Relaxed structures: F-43m AgI(110) on Fd-3m Si(100)

3 cells of AgI(110) on 6 of Si(100), with [1-1-2] along [011]; the film is strained by +2.1% and −3.7% in the plane and +1.2% along its normal. The learned potential PET-MAD placed the film on the substrate, for up to three pairs of terminations. DFT then relaxed up to 6 Å on each side of the interface, with the rest of the substrate held and the rest of the film rigid, and the same atoms of each slab alone.

The interface (24 Ag, 12 H, 24 I and 102 Si atoms), relaxed in r2SCAN+rVV10:
162
Lattice="7.6806 0 0 0 11.5209 0 0 0 56" pbc="T T F"
H 1.923 1.66 7.152
H 5.763 1.66 7.152
H 1.923 5.5 7.152
H 5.763 5.5 7.152
H 1.923 9.34 7.152
H 5.763 9.34 7.152
H 1.915 3.691 8.302
H 5.755 3.691 8.302
H 1.915 7.531 8.302
H 5.755 7.531 8.302
H 1.915 11.371 8.302
H 5.755 11.371 8.302
Si 1.92 2.223 8.526
Si 5.76 2.223 8.526
Si 1.92 6.063 8.526
Si 5.76 6.063 8.526
Si 1.92 9.904 8.526
Si 5.76 9.904 8.526
Si 3.839 1.896 9.817
Si 7.679 1.896 9.817
Si 3.839 5.736 9.817
Si 7.679 5.736 9.817
Si 3.839 9.576 9.817
Si 7.679 9.576 9.817
Si 0 3.818 11.174
Si 3.841 3.818 11.174
Si 0 7.658 11.174
Si 3.841 7.658 11.174
Si 0 11.498 11.174
Si 3.841 11.498 11.174
Si 1.92 0.002 12.53
Si 5.76 0.002 12.53
Si 1.92 3.842 12.53
Si 5.76 3.842 12.53
Si 1.92 7.683 12.53
Si 5.76 7.683 12.53
Si 1.92 1.92 13.884
Si 5.76 1.92 13.884
Si 1.92 5.76 13.884
Si 5.76 5.76 13.884
Si 1.92 9.601 13.884
Si 5.76 9.601 13.884
Si 0 1.92 15.242
Si 3.84 1.92 15.242
Si 0 5.76 15.242
Si 3.84 5.76 15.242
Si 0 9.601 15.242
Si 3.84 9.601 15.242
Si 0 0 16.6
Si 3.84 0 16.6
Si 0 3.84 16.6
Si 3.84 3.84 16.6
Si 0 7.681 16.6
Si 3.84 7.681 16.6
Si 1.92 0 17.957
Si 5.76 0 17.957
Si 1.92 3.84 17.957
Si 5.76 3.84 17.957
Si 1.92 7.681 17.957
Si 5.76 7.681 17.957
Si 1.92 1.92 19.315
Si 5.76 1.92 19.315
Si 1.92 5.76 19.315
Si 5.76 5.76 19.315
Si 1.92 9.601 19.315
Si 5.76 9.601 19.315
Si 0 1.92 20.673
Si 3.84 1.92 20.673
Si 0 5.76 20.673
Si 3.84 5.76 20.673
Si 0 9.601 20.673
Si 3.84 9.601 20.673
Si 0 0 22.031
Si 3.84 0 22.031
Si 0 3.84 22.031
Si 3.84 3.84 22.031
Si 0 7.681 22.031
Si 3.84 7.681 22.031
Si 1.92 0 23.388
Si 5.76 0 23.388
Si 1.92 3.84 23.388
Si 5.76 3.84 23.388
Si 1.92 7.681 23.388
Si 5.76 7.681 23.388
Si 1.92 1.92 24.746
Si 5.76 1.92 24.746
Si 1.92 5.76 24.746
Si 5.76 5.76 24.746
Si 1.92 9.601 24.746
Si 5.76 9.601 24.746
Si 3.839 5.769 26.047
Si 7.676 1.856 26.121
Si 3.85 1.973 26.118
Si 3.843 9.533 26.096
Si 7.675 9.654 26.114
Si 7.67 5.767 26.163
Si 3.862 11.498 27.349
Si 7.624 3.755 27.466
Si 3.857 3.949 27.48
Si 3.83 7.59 27.483
Si 7.68 7.772 27.479
Si 7.648 11.508 27.601
Si 1.878 3.905 28.79
Si 5.768 7.631 28.845
Si 2.016 11.392 28.791
Si 5.751 3.903 28.912
Si 1.919 7.734 28.877
Si 5.63 11.515 28.915
Si 2.753 1.912 29.626
Si 1.136 5.795 29.998
Si 4.938 9.534 30.005
Si 5.018 1.961 30.075
Si 6.389 5.783 30.194
Si 2.531 9.587 30.228
Ag 3.422 1.856 32.047
I 0.56 1.481 32.275
I 2.349 5.564 32.321
Ag 5.306 5.902 32.308
Ag 1.595 10.219 32.346
I 5.856 9.365 32.426
Ag 6.706 2.346 34.388
Ag 3.959 10.18 34.356
Ag 1.022 6.361 34.729
I 3.993 1.496 34.792
I 6.194 5.17 34.821
I 1.368 9.153 34.914
I 7.62 1.664 37.009
Ag 2.568 2.69 37.01
I 2.499 5.504 37.009
Ag 5.128 6.531 37.01
I 5.059 9.345 37.009
Ag 0.008 10.371 37.01
I 3.779 1.664 39.338
Ag 6.408 2.69 39.34
I 6.34 5.504 39.338
Ag 1.288 6.531 39.34
I 1.219 9.345 39.338
Ag 3.848 10.371 39.34
I 7.62 1.664 41.668
Ag 2.568 2.69 41.669
I 2.499 5.504 41.668
Ag 5.128 6.531 41.669
I 5.059 9.345 41.668
Ag 0.008 10.371 41.669
I 3.779 1.664 43.997
Ag 6.408 2.69 43.999
I 6.34 5.504 43.997
Ag 1.288 6.531 43.999
I 1.219 9.345 43.997
Ag 3.848 10.371 43.999
I 0.113 1.659 46.227
I 2.674 5.499 46.227
I 5.234 9.34 46.227
Ag 2.836 2.705 46.506
Ag 5.397 6.545 46.506
Ag 0.276 10.385 46.506
Ag 5.598 2.738 47.569
Ag 0.477 6.578 47.569
Ag 3.038 10.418 47.569
I 3.578 1.339 48.827
I 6.138 5.179 48.827
I 1.018 9.02 48.827

The strained slab of F-43m AgI(110) alone (24 Ag and 24 I atoms), relaxed in r2SCAN+rVV10:
48
Lattice="7.6806 0 0 0 11.5209 0 0 0 30.24" pbc="T T F"
I 7.403 1.339 6.796
I 2.283 5.179 6.795
I 4.842 9.018 6.798
Ag 1.744 2.738 8.054
Ag 4.304 6.578 8.053
Ag 6.863 10.418 8.055
Ag 6.654 2.687 9.122
Ag 1.534 6.527 9.122
Ag 4.094 10.368 9.123
I 3.93 1.646 9.395
I 6.49 5.487 9.394
I 1.37 9.326 9.395
I 7.61 1.661 11.628
Ag 2.558 2.687 11.629
I 2.49 5.501 11.628
Ag 5.119 6.527 11.629
I 5.05 9.341 11.628
Ag 7.679 10.368 11.629
I 3.77 1.661 13.957
Ag 6.399 2.687 13.959
I 6.33 5.501 13.957
Ag 1.278 6.527 13.959
I 1.21 9.341 13.957
Ag 3.839 10.368 13.959
I 7.61 1.661 16.287
Ag 2.558 2.687 16.288
I 2.49 5.501 16.287
Ag 5.119 6.527 16.288
I 5.05 9.341 16.287
Ag 7.679 10.368 16.288
I 3.77 1.661 18.616
Ag 6.399 2.687 18.618
I 6.33 5.501 18.616
Ag 1.278 6.527 18.618
I 1.21 9.341 18.616
Ag 3.839 10.368 18.618
I 0.104 1.656 20.845
I 2.664 5.496 20.845
I 5.225 9.336 20.845
Ag 2.827 2.701 21.125
Ag 5.387 6.542 21.125
Ag 0.267 10.382 21.125
Ag 5.588 2.734 22.188
Ag 0.468 6.575 22.188
Ag 3.028 10.415 22.188
I 3.569 1.335 23.446
I 6.129 5.176 23.446
I 1.008 9.016 23.446
